Relaxed crystal structures

ErHf2Sn (Cmcm), relaxed in r2SCAN:
{"group": "Cmcm", "cell": {"a": 4.347, "b": 20.878, "c": 4.363}, "sites": [["Er", "4c", 0, 0.1889, 0.25], ["Hf", "4c", 0, 0.5508, 0.25], ["Hf", "4c", 0, 0.9474, 0.25], ["Sn", "4c", 0, 0.3395, 0.25]]}

ErHf2Sn (Cmcm), relaxed in r2SCAN:
{"group": "Cmcm", "cell": {"a": 6.333, "b": 11.417, "c": 5.146}, "sites": [["Sn", "4c", 0, 0.3366, 0.25], ["Er", "4c", 0, 0.827, 0.25], ["Hf", "8g", 0.2547, 0.0744, 0.25]]}

LiPr4Sn8 (Pmm2), relaxed in r2SCAN:
{"group": "Pmm2", "cell": {"a": 4.423, "b": 4.514, "c": 17.948}, "sites": [["Li", "1a", 0, 0, 0], ["Pr", "1a", 0, 0, 0.223], ["Pr", "1b", 0, 0.5, 0.7121], ["Pr", "1c", 0.5, 0, 0.4259], ["Pr", "1d", 0.5, 0.5, 0.9243], ["Sn", "1a", 0, 0, 0.5725], ["Sn", "1a", 0, 0, 0.8572], ["Sn", "1b", 0, 0.5, 0.0828], ["Sn", "1b", 0, 0.5, 0.382], ["Sn", "1c", 0.5, 0, 0.0833], ["Sn", "1c", 0.5, 0, 0.7529], ["Sn", "1d", 0.5, 0.5, 0.2745], ["Sn", "1d", 0.5, 0.5, 0.5648]]}

Ba2Sn2Bi (Cmmm), relaxed in r2SCAN:
{"group": "Cmmm", "cell": {"a": 4.729, "b": 16.05, "c": 4.877}, "sites": [["Ba", "4i", 0, 0.1193, 0], ["Sn", "4j", 0, 0.3018, 0.5], ["Bi", "2c", 0.5, 0, 0.5]]}

Ba2Sn2Bi (Immm), relaxed in r2SCAN:
{"group": "Immm", "cell": {"a": 10.494, "b": 7.109, "c": 5.02}, "sites": [["Ba", "4f", 0.2153, 0.5, 0], ["Sn", "4h", 0, 0.2944, 0.5], ["Bi", "2a", 0, 0, 0]]}
